Relaxed structures from a DFT study of interstitial F in amorphous In-Ga-Zn oxide (In:Ga:Zn = 3:1:2)

They can include metastable forms and reference structures, such as a clean host or a free molecule. Learned potentials proposed many of the starting structures, and made any amorphous part.

A periodic cell (FGa12In36O96Zn24, charge -1), relaxed in r2SCAN:
169
Lattice="13.0442 0 0 0 13.0442 0 0 0 13.0442" pbc="T T T"
O 11.775 9.94 0.08
O 3.317 0.076 0.167
O 5.857 1.523 0.152
O 8.942 9.642 0.165
In 2.257 11.305 0.542
O 1.22 7.981 0.722
In 7.569 0.228 0.795
Ga 12.106 1.428 0.799
O 9.004 1.696 0.883
O 0.846 1.766 0.886
In 10.283 11.23 0.995
O 8.216 6.926 1.09
O 9.636 4.246 1.182
O 11.774 12.729 1.179
O 6.301 4.415 1.349
O 3.67 5.642 1.266
Ga 7.967 8.691 1.382
O 6.119 8.996 1.431
O 3.458 2.465 1.533
O 4.234 11.274 1.599
Zn 5.305 7.028 1.665
In 12.787 9.057 1.797
In 4.514 0.561 1.868
In 10.043 6.152 1.906
O 8.627 11.914 2.008
Zn 4.436 4.042 2.17
In 2.25 6.943 2.209
Ga 9.534 2.741 2.27
O 1.199 10.994 2.334
O 11.387 2.329 2.366
O 11.224 7.759 2.553
O 6.38 0.33 2.66
O 11.353 10.402 2.742
In 1.874 1.884 2.767
O 3.864 8.084 2.889
In 4.751 9.94 3.027
In 12.47 12.112 3.042
O 8.518 9.11 3.073
O 11.535 5.201 3.302
O 0.965 3.631 3.376
In 7.174 4.708 3.4
Ga 12.171 3.537 3.542
O 5.911 6.523 3.506
O 0.855 8.076 3.463
O 8.327 2.862 3.596
O 5.459 3.432 3.724
O 8.724 6.103 3.704
O 0.77 0.45 3.797
O 3.427 0.633 3.797
In 7.926 11.381 3.837
O 2.819 5.674 3.857
Zn 10.331 9.213 3.944
Zn 2.278 12.036 3.947
In 12.319 6.871 4.231
In 6.736 1.618 4.278
In 7.182 8.012 4.275
O 6.317 10.148 4.328
O 3.418 10.531 4.543
Zn 1.871 9.251 4.701
O 11.372 12.719 4.681
Ga 1.785 4.503 4.801
In 4.124 6.966 4.895
O 7.816 13.034 5.108
O 9.268 10.447 5.247
O 12.061 2.979 5.298
O 11.547 8.46 5.351
Zn 4.864 3.928 5.499
O 2.911 3.329 5.609
Zn 8.872 5.782 5.648
In 12.642 1.028 5.654
O 7.339 4.549 5.714
O 0.457 5.542 5.672
O 1.052 10.793 5.725
O 2.592 7.982 5.943
O 5.454 8.249 5.906
In 3.467 1.332 6.082
O 5.581 2.065 6.063
O 8.06 7.639 6.075
In 4.64 10.205 6.299
In 10.389 11.967 6.304
O 1.448 0.603 6.488
O 4.768 5.593 6.498
Zn 12.096 4.391 6.621
O 10.543 5.735 6.646
Zn 12.747 9.66 6.58
Zn 1.275 6.954 6.886
O 3.757 12.219 6.859
Zn 7.449 12.561 6.938
In 8.224 9.612 6.979
Ga 1.88 11.899 6.995
Zn 11.037 7.575 7.091
O 11.242 0.676 7.239
O 6.409 10.958 7.189
In 7.183 3.178 7.269
In 6.361 6.943 7.419
O 11.823 11.011 7.604
O 7.901 1.203 7.738
O 12.882 8.028 7.671
O 9.068 11.448 7.838
Zn 9.96 1.832 7.977
O 9.796 8.631 8.065
O 3.519 1.612 8.236
O 9.068 3.509 8.196
Zn 3.878 5.368 8.196
O 8.104 6.045 8.339
O 4.035 9.714 8.348
Ga 10.005 5.079 8.385
O 11.714 4.111 8.475
O 2.186 6.426 8.493
O 7.135 8.655 8.611
O 1.386 11.708 8.73
Zn 12.563 12.585 8.719
Zn 4.297 12.987 8.692
O 6.125 3.956 8.903
Zn 3.296 8.008 8.907
O 4.971 6.872 9.14
In 5.872 10.33 9.248
In 10.509 10.328 9.152
O 0.02 1.287 9.312
O 3.044 4.024 9.286
Ga 8.681 7.641 9.417
In 1.884 2.09 9.476
Zn 0.106 8.053 9.594
In 7.778 0.674 9.744
O 10.271 6.462 9.655
O 5.724 1.08 9.942
O 9.849 1.262 9.922
Zn 7.358 5.013 9.939
O 7.332 11.723 9.924
In 4.684 2.926 9.969
In 11.97 2.819 10.173
In 1.583 5.289 10.237
O 1.889 8.744 10.187
O 4.297 11.775 10.21
In 2.462 10.745 10.261
O 11.461 11.945 10.349
O 9.165 9.272 10.54
O 11.886 9.252 10.45
O 12.948 6.416 10.665
O 0.829 3.435 10.802
O 7.673 6.754 10.842
Zn 5.869 7.529 10.776
O 3.244 1.663 11.078
Ga 11.264 5.878 11.13
O 10.709 4.13 11.165
O 6.122 9.444 11.219
Ga 10.514 0.186 11.267
Zn 12.607 10.76 11.501
O 2.797 6.332 11.576
In 7.951 10.695 11.593
In 4.865 0.216 11.695
F 7.94 1.517 11.654
O 1.225 11.548 11.79
O 4.806 3.969 11.883
O 7.613 4.139 11.878
In 10.527 8.615 12.03
Zn 2.126 8.11 12.058
O 11.302 1.651 12.17
O 9.356 12.22 12.295
In 9.414 3.115 12.396
O 3.236 9.791 12.393
Ga 4.141 5.577 12.499
Zn 7.457 5.994 12.685
O 10.737 6.708 12.689
O 5.535 6.791 12.659
O 6.374 11.887 12.674
Zn 2.398 1.857 12.792
Ga 6.23 3.327 12.917
In 5.173 10.134 12.964

A periodic cell (FGa12In36O96Zn24, charge -1), relaxed in HSE06:
169
Lattice="13.0442 0 0 0 13.0442 0 0 0 13.0442" pbc="T T T"
O 5.86 1.529 0.134
O 11.752 9.931 0.086
O 3.334 0.065 0.167
O 8.928 9.649 0.162
In 2.284 11.297 0.551
O 1.222 7.983 0.733
In 7.553 0.235 0.814
Ga 12.093 1.419 0.798
O 8.976 1.709 0.87
O 0.832 1.754 0.88
In 10.269 11.23 0.999
O 8.241 6.931 1.081
O 9.649 4.246 1.181
O 11.747 12.729 1.199
O 3.677 5.663 1.272
O 6.297 4.408 1.358
Ga 7.973 8.688 1.385
O 6.125 8.993 1.427
O 3.443 2.462 1.534
O 4.255 11.274 1.608
Zn 5.309 7.03 1.672
In 12.758 9.018 1.779
In 4.504 0.573 1.865
In 10.027 6.136 1.94
O 8.614 11.912 2.013
Zn 4.435 4.038 2.162
In 2.26 6.962 2.216
Ga 9.522 2.741 2.259
O 1.23 11.034 2.338
O 11.374 2.336 2.354
O 11.223 7.735 2.55
O 6.362 0.376 2.644
O 11.369 10.387 2.727
In 1.854 1.875 2.754
O 3.866 8.093 2.902
In 4.751 9.941 3.03
In 12.478 12.096 3.033
O 8.526 9.086 3.078
O 11.553 5.2 3.308
O 0.966 3.616 3.379
In 7.162 4.702 3.41
Ga 12.171 3.53 3.532
O 5.919 6.538 3.518
O 0.847 8.078 3.45
O 8.308 2.854 3.575
O 5.455 3.444 3.727
O 8.719 6.065 3.709
O 0.743 0.461 3.779
O 3.405 0.637 3.765
In 7.94 11.38 3.847
O 2.808 5.688 3.858
Zn 10.34 9.212 3.947
Zn 2.291 12.037 3.915
In 12.332 6.869 4.222
In 6.722 1.631 4.275
In 7.164 8.034 4.278
O 6.332 10.147 4.297
O 3.437 10.533 4.553
Zn 1.886 9.246 4.705
O 11.403 12.661 4.696
Ga 1.787 4.503 4.792
In 4.123 6.966 4.902
O 7.781 13.037 5.084
O 12.054 2.956 5.278
O 11.553 8.438 5.349
O 9.271 10.456 5.251
Zn 4.865 3.932 5.508
In 12.637 1.014 5.635
O 2.911 3.337 5.611
O 7.335 4.502 5.713
O 0.454 5.529 5.667
Zn 8.835 5.779 5.665
O 1.07 10.764 5.754
O 2.579 7.952 5.93
O 5.438 8.267 5.9
In 3.451 1.349 6.097
O 5.562 2.059 6.054
O 8.042 7.657 6.065
In 4.651 10.225 6.303
In 10.419 11.946 6.323
O 1.445 0.59 6.453
O 4.78 5.61 6.5
Zn 12.077 4.375 6.596
O 10.527 5.721 6.649
Zn 12.758 9.648 6.602
Zn 1.272 6.934 6.896
O 3.758 12.234 6.858
Zn 7.464 12.56 6.919
In 8.237 9.615 6.984
Ga 1.887 11.902 6.991
Zn 11.039 7.562 7.09
O 11.246 0.674 7.223
O 6.422 10.955 7.179
In 7.171 3.168 7.28
In 6.345 6.984 7.423
O 11.827 10.998 7.625
O 7.881 1.201 7.742
O 12.882 8.014 7.68
O 9.083 11.434 7.832
Zn 9.956 1.824 7.988
O 9.799 8.626 8.068
O 3.485 1.614 8.239
O 9.041 3.506 8.214
Zn 3.895 5.384 8.211
O 8.073 6.06 8.314
O 4.063 9.729 8.334
Ga 10.008 5.053 8.374
O 11.688 4.059 8.452
O 2.198 6.434 8.504
O 7.142 8.672 8.606
O 1.4 11.722 8.73
Zn 12.571 12.593 8.739
Zn 4.275 12.997 8.701
O 6.119 3.937 8.912
Zn 3.3 8.031 8.904
O 4.976 6.9 9.139
In 5.881 10.338 9.242
In 10.516 10.316 9.159
O 0.032 1.3 9.335
O 3.063 4.033 9.303
Ga 8.679 7.631 9.398
In 1.889 2.109 9.494
O 10.25 6.425 9.642
Zn 0.117 8.061 9.606
In 7.761 0.676 9.741
O 5.71 1.085 9.95
O 9.832 1.221 9.904
Zn 7.362 5.016 9.917
O 7.322 11.731 9.925
In 4.683 2.931 9.991
In 11.991 2.833 10.178
In 1.605 5.305 10.244
O 1.906 8.77 10.196
O 4.282 11.782 10.219
In 2.452 10.767 10.271
O 11.461 11.94 10.355
O 11.881 9.248 10.458
O 9.166 9.28 10.537
O 12.947 6.397 10.629
O 0.837 3.46 10.784
O 7.676 6.755 10.824
Zn 5.885 7.548 10.782
O 3.241 1.668 11.083
Ga 11.266 5.879 11.115
O 10.733 4.121 11.18
O 6.125 9.467 11.218
Ga 10.504 0.183 11.261
Zn 12.591 10.762 11.52
F 7.951 1.545 11.625
O 2.799 6.332 11.596
In 7.955 10.706 11.585
In 4.869 0.219 11.696
O 1.23 11.508 11.816
O 4.814 3.977 11.892
O 7.624 4.147 11.888
In 10.51 8.622 12.025
Zn 2.154 8.123 12.071
O 11.29 1.64 12.17
O 9.362 12.209 12.294
In 9.418 3.13 12.399
O 3.264 9.789 12.428
Ga 4.153 5.582 12.509
Zn 7.471 6.008 12.673
O 10.745 6.725 12.656
O 5.546 6.789 12.656
O 6.38 11.898 12.674
Zn 2.406 1.851 12.806
Ga 6.241 3.333 12.918
In 5.196 10.146 12.974
